Relaxed structures from a DFT study of CF4 adsorbed on amorphous Al2O3 with 7.2 F per nm²

They can include metastable forms and reference structures, such as a clean host or a free molecule. Learned potentials proposed many of the starting structures, and made any amorphous part.

A slab (Al36CF12H6O53), relaxed in r2SCAN+rVV10 with the first 52 atoms held:
108
Lattice="10.3634 0 0 -0.0736 10.699 0 0 0 28" pbc="T T F"
H 0.559 4.656 5
H 9.607 0.713 5.199
H 5.632 10.403 5.731
O 0.467 5.129 5.829
O 9.748 10.666 5.761
H 9.216 6.821 6.071
O 5.081 10.394 6.52
H 5.85 3.325 6.611
H 1.074 0.032 6.696
O 8.667 6.339 6.703
O 9.895 2.857 6.856
O 7.309 9.059 6.923
O 7.394 1.112 7.008
O 5.21 2.731 7.013
O 2.407 3.369 7.13
Al 9.449 4.684 7.081
Al 1.776 5.05 7.104
O 2.843 6.349 7.106
Al 8.641 10.293 7.097
O 1.708 0.529 7.281
Al 1.059 2.227 7.485
Al 5.694 1.061 7.626
O 7.882 4.029 7.639
O 9.609 8.793 7.656
Al 8.473 2.212 7.85
Al 5.698 9.097 7.78
Al 8.071 7.673 7.858
O 3.776 9.044 8.201
Al 3.864 3.176 8.336
O 0.419 4.942 8.326
O 9.387 0.712 8.424
Al 3.141 7.388 8.432
O 4.031 1.361 8.509
O 6.329 7.542 8.528
Al 2.936 10.63 8.5
O 5.972 10.427 8.972
Al 6.879 4.149 9.114
O 0.801 2.328 9.245
O 5.134 4.168 9.174
Al 10.305 8.272 9.16
O 1.593 7.613 9.329
O 9.011 7.104 9.36
O 7.605 2.534 9.503
O 2.728 4.054 9.619
Al 0.226 0.58 9.739
O 4.096 6.629 9.674
Al 0.954 4.024 9.782
O 1.936 10.629 9.955
O 7.274 5.504 10.122
Al 5.875 6.843 10.183
O 9.971 9.604 10.252
Al 4.009 4.947 10.604
Al 8.88 5.945 10.701
Al 5.892 10.091 10.684
O 10.068 4.609 10.887
Al 8.132 1.837 11.042
Al 1.982 7.236 11.043
O 9.812 1.268 11.225
O 6.342 8.376 11.213
O 7.015 0.558 11.471
O 2.479 5.625 11.53
O 5.213 5.712 11.645
O 0.299 7.428 11.657
Al 2.601 10.425 11.688
O 4.459 10.547 11.662
Al 10.07 9.135 11.904
O 2.762 8.524 11.98
O 8.052 3.241 12.103
O 2.304 1.424 12.332
O 5.222 2.49 12.301
O 8.61 5.897 12.524
O 0.897 10.178 12.587
Al 0.453 1.2 12.749
Al 9.564 4.267 12.702
Al 5.746 0.688 12.944
F 0.444 3.008 12.908
O 8.836 8.501 12.946
Al 7.049 8.488 12.967
Al 3.62 2.329 13.052
Al 6.641 3.156 13.192
Al 2.259 5.222 13.27
Al 5.121 5.944 13.381
Al 9.968 6.963 13.366
O 0.548 5.432 13.476
O 3.236 3.886 13.584
Al 2.752 8.141 13.724
O 6.595 9.996 13.687
O 6.48 7.045 13.804
O 3.46 6.523 13.856
O 9.522 1.185 14.033
O 6.18 4.643 13.993
F 4.273 1.038 14.064
O 6.824 1.679 14.08
Al 7.682 5.641 14.205
F 1.051 7.875 14.161
O 8.716 4.086 14.382
F 3.416 9.318 14.643
Al 7.927 0.399 14.665
F 8.97 6.706 14.861
Al 9.417 2.632 15.139
F 8.295 9.877 15.708
F 0.52 2.973 15.82
F 8.301 1.79 16.134
F 7.185 5.649 16.366
F 5.008 5.649 16.459
F 6.1 3.817 16.826
C 6.083 5.111 16.996
F 6.173 5.424 18.261

A slab (Al36CF12H6O53), relaxed in r2SCAN+rVV10 with the first 52 atoms held:
108
Lattice="10.3634 0 0 -0.0736 10.699 0 0 0 28" pbc="T T F"
H 0.559 4.656 5
H 9.607 0.713 5.199
H 5.632 10.403 5.731
O 0.467 5.129 5.829
O 9.748 10.666 5.761
H 9.216 6.821 6.071
O 5.081 10.394 6.52
H 5.85 3.325 6.611
H 1.074 0.032 6.696
O 8.667 6.339 6.703
O 9.895 2.857 6.856
O 7.309 9.059 6.923
O 7.394 1.112 7.008
O 5.21 2.731 7.013
O 2.407 3.369 7.13
Al 9.449 4.684 7.081
Al 1.776 5.05 7.104
O 2.843 6.349 7.106
Al 8.641 10.293 7.097
O 1.708 0.529 7.281
Al 1.059 2.227 7.485
Al 5.694 1.061 7.626
O 7.882 4.029 7.639
O 9.609 8.793 7.656
Al 8.473 2.212 7.85
Al 5.698 9.097 7.78
Al 8.071 7.673 7.858
O 3.776 9.044 8.201
Al 3.864 3.176 8.336
O 0.419 4.942 8.326
O 9.387 0.712 8.424
Al 3.141 7.388 8.432
O 4.031 1.361 8.509
O 6.329 7.542 8.528
Al 2.936 10.63 8.5
O 5.972 10.427 8.972
Al 6.879 4.149 9.114
O 0.801 2.328 9.245
O 5.134 4.168 9.174
Al 10.305 8.272 9.16
O 1.593 7.613 9.329
O 9.011 7.104 9.36
O 7.605 2.534 9.503
O 2.728 4.054 9.619
Al 0.226 0.58 9.739
O 4.096 6.629 9.674
Al 0.954 4.024 9.782
O 1.936 10.629 9.955
O 7.274 5.504 10.122
Al 5.875 6.843 10.183
O 9.971 9.604 10.252
Al 4.009 4.947 10.604
Al 8.879 5.944 10.701
Al 5.892 10.091 10.683
O 10.068 4.608 10.887
Al 8.131 1.838 11.043
Al 1.984 7.237 11.042
O 9.812 1.267 11.227
O 6.343 8.375 11.212
O 7.017 0.556 11.47
O 2.479 5.627 11.528
O 5.213 5.713 11.645
O 0.301 7.43 11.655
Al 2.602 10.424 11.688
O 4.46 10.546 11.661
Al 10.071 9.136 11.903
O 2.764 8.524 11.981
O 8.051 3.241 12.105
O 2.304 1.422 12.332
O 5.225 2.487 12.301
O 8.611 5.897 12.524
O 0.898 10.177 12.587
Al 9.563 4.266 12.702
Al 0.454 1.199 12.75
Al 5.749 0.687 12.943
F 0.442 3.006 12.912
O 8.838 8.501 12.946
Al 7.05 8.487 12.965
Al 3.622 2.326 13.051
Al 6.64 3.156 13.197
Al 2.261 5.221 13.268
Al 5.124 5.941 13.381
Al 9.971 6.962 13.358
O 0.549 5.431 13.474
O 3.234 3.883 13.573
Al 2.756 8.139 13.725
O 6.599 9.994 13.687
O 6.483 7.045 13.803
O 3.463 6.521 13.858
O 9.525 1.182 14.039
O 6.178 4.642 13.997
F 4.276 1.034 14.061
O 6.828 1.676 14.079
Al 7.678 5.638 14.213
F 1.053 7.873 14.159
O 8.718 4.088 14.381
F 3.414 9.316 14.646
Al 7.928 0.397 14.668
F 8.978 6.709 14.857
Al 9.415 2.633 15.142
F 8.289 9.879 15.719
F 0.511 2.983 15.833
F 8.3 1.794 16.137
F 7.131 5.614 16.319
F 9.006 5.194 17.348
C 7.892 5.877 17.452
F 8.115 7.157 17.506
F 7.185 5.469 18.475

A slab (Al36CF12H6O53), relaxed in r2SCAN+rVV10 with the first 52 atoms held:
108
Lattice="10.3634 0 0 -0.0736 10.699 0 0 0 28" pbc="T T F"
H 0.559 4.656 5
H 9.607 0.713 5.199
H 5.632 10.403 5.731
O 0.467 5.129 5.829
O 9.748 10.666 5.761
H 9.216 6.821 6.071
O 5.081 10.394 6.52
H 5.85 3.325 6.611
H 1.074 0.032 6.696
O 8.667 6.339 6.703
O 9.895 2.857 6.856
O 7.309 9.059 6.923
O 7.394 1.112 7.008
O 5.21 2.731 7.013
O 2.407 3.369 7.13
Al 9.449 4.684 7.081
Al 1.776 5.05 7.104
O 2.843 6.349 7.106
Al 8.641 10.293 7.097
O 1.708 0.529 7.281
Al 1.059 2.227 7.485
Al 5.694 1.061 7.626
O 7.882 4.029 7.639
O 9.609 8.793 7.656
Al 8.473 2.212 7.85
Al 5.698 9.097 7.78
Al 8.071 7.673 7.858
O 3.776 9.044 8.201
Al 3.864 3.176 8.336
O 0.419 4.942 8.326
O 9.387 0.712 8.424
Al 3.141 7.388 8.432
O 4.031 1.361 8.509
O 6.329 7.542 8.528
Al 2.936 10.63 8.5
O 5.972 10.427 8.972
Al 6.879 4.149 9.114
O 0.801 2.328 9.245
O 5.134 4.168 9.174
Al 10.305 8.272 9.16
O 1.593 7.613 9.329
O 9.011 7.104 9.36
O 7.605 2.534 9.503
O 2.728 4.054 9.619
Al 0.226 0.58 9.739
O 4.096 6.629 9.674
Al 0.954 4.024 9.782
O 1.936 10.629 9.955
O 7.274 5.504 10.122
Al 5.875 6.843 10.183
O 9.971 9.604 10.252
Al 4.009 4.947 10.604
Al 8.88 5.945 10.7
Al 5.892 10.091 10.683
O 10.068 4.609 10.886
Al 8.132 1.837 11.041
Al 1.983 7.236 11.042
O 9.812 1.268 11.225
O 6.342 8.376 11.213
O 7.015 0.559 11.47
O 2.479 5.625 11.529
O 5.213 5.712 11.645
O 0.3 7.429 11.656
Al 2.602 10.425 11.687
O 4.459 10.547 11.661
Al 10.071 9.136 11.903
O 2.763 8.524 11.98
O 8.052 3.242 12.103
O 2.304 1.424 12.331
O 5.223 2.49 12.3
O 8.61 5.897 12.524
O 0.898 10.178 12.586
Al 0.453 1.2 12.749
Al 9.564 4.268 12.702
Al 5.747 0.689 12.943
F 0.442 3.007 12.908
O 8.836 8.501 12.946
Al 7.05 8.489 12.966
Al 3.62 2.329 13.052
Al 6.641 3.157 13.192
Al 2.26 5.222 13.27
Al 5.122 5.944 13.381
Al 9.968 6.963 13.365
O 0.548 5.432 13.474
O 3.236 3.886 13.582
Al 2.753 8.142 13.723
O 6.596 9.996 13.685
O 6.481 7.046 13.802
O 3.46 6.523 13.856
O 9.522 1.184 14.033
O 6.18 4.644 13.994
F 4.274 1.038 14.063
O 6.824 1.679 14.08
Al 7.682 5.642 14.205
F 1.051 7.875 14.16
O 8.716 4.087 14.381
F 3.415 9.318 14.643
Al 7.927 0.399 14.665
F 8.971 6.707 14.859
Al 9.418 2.632 15.137
F 8.291 9.88 15.711
F 0.522 2.974 15.816
F 8.303 1.791 16.132
F 7.188 5.661 16.367
F 5.012 5.633 16.475
F 6.131 3.818 16.841
C 6.097 5.111 17.007
F 6.191 5.431 18.27

A slab (Al36CF12H6O53), relaxed in r2SCAN+rVV10 with the first 52 atoms held:
108
Lattice="10.3634 0 0 -0.0736 10.699 0 0 0 28" pbc="T T F"
H 0.559 4.656 5
H 9.607 0.713 5.199
H 5.632 10.403 5.731
O 0.467 5.129 5.829
O 9.748 10.666 5.761
H 9.216 6.821 6.071
O 5.081 10.394 6.52
H 5.85 3.325 6.611
H 1.074 0.032 6.696
O 8.667 6.339 6.703
O 9.895 2.857 6.856
O 7.309 9.059 6.923
O 7.394 1.112 7.008
O 5.21 2.731 7.013
O 2.407 3.369 7.13
Al 9.449 4.684 7.081
Al 1.776 5.05 7.104
O 2.843 6.349 7.106
Al 8.641 10.293 7.097
O 1.708 0.529 7.281
Al 1.059 2.227 7.485
Al 5.694 1.061 7.626
O 7.882 4.029 7.639
O 9.609 8.793 7.656
Al 8.473 2.212 7.85
Al 5.698 9.097 7.78
Al 8.071 7.673 7.858
O 3.776 9.044 8.201
Al 3.864 3.176 8.336
O 0.419 4.942 8.326
O 9.387 0.712 8.424
Al 3.141 7.388 8.432
O 4.031 1.361 8.509
O 6.329 7.542 8.528
Al 2.936 10.63 8.5
O 5.972 10.427 8.972
Al 6.879 4.149 9.114
O 0.801 2.328 9.245
O 5.134 4.168 9.174
Al 10.305 8.272 9.16
O 1.593 7.613 9.329
O 9.011 7.104 9.36
O 7.605 2.534 9.503
O 2.728 4.054 9.619
Al 0.226 0.58 9.739
O 4.096 6.629 9.674
Al 0.954 4.024 9.782
O 1.936 10.629 9.955
O 7.274 5.504 10.122
Al 5.875 6.843 10.183
O 9.971 9.604 10.252
Al 4.009 4.947 10.604
Al 8.879 5.944 10.701
Al 5.893 10.091 10.683
O 10.068 4.608 10.887
Al 8.132 1.838 11.043
Al 1.984 7.237 11.042
O 9.812 1.268 11.226
O 6.343 8.376 11.212
O 7.017 0.557 11.47
O 2.479 5.627 11.528
O 5.213 5.713 11.645
O 0.301 7.43 11.654
Al 2.602 10.425 11.687
O 4.46 10.546 11.66
Al 10.071 9.137 11.903
O 2.764 8.525 11.981
O 8.052 3.242 12.106
O 2.304 1.423 12.33
O 5.224 2.488 12.298
O 8.611 5.897 12.525
O 0.898 10.178 12.587
Al 0.454 1.2 12.749
Al 9.563 4.268 12.703
Al 5.749 0.688 12.942
F 0.443 3.008 12.91
O 8.838 8.502 12.945
Al 3.621 2.327 13.049
Al 7.051 8.488 12.964
Al 6.638 3.158 13.194
Al 2.261 5.222 13.268
Al 5.125 5.942 13.381
Al 9.97 6.962 13.357
O 0.55 5.432 13.474
O 3.234 3.883 13.573
Al 2.756 8.139 13.724
O 6.598 9.995 13.687
O 6.483 7.047 13.804
O 3.464 6.521 13.857
O 9.525 1.185 14.036
O 6.178 4.643 13.996
F 4.275 1.034 14.059
O 6.826 1.678 14.076
Al 7.678 5.638 14.216
F 1.053 7.874 14.159
O 8.72 4.09 14.385
F 3.416 9.315 14.647
Al 7.928 0.401 14.666
F 8.979 6.71 14.858
Al 9.415 2.633 15.142
F 8.294 9.879 15.712
F 0.511 2.978 15.834
F 8.298 1.786 16.131
F 7.106 5.629 16.309
F 7.642 7.555 17.183
C 7.655 6.277 17.415
F 8.87 5.821 17.575
F 6.897 5.965 18.436
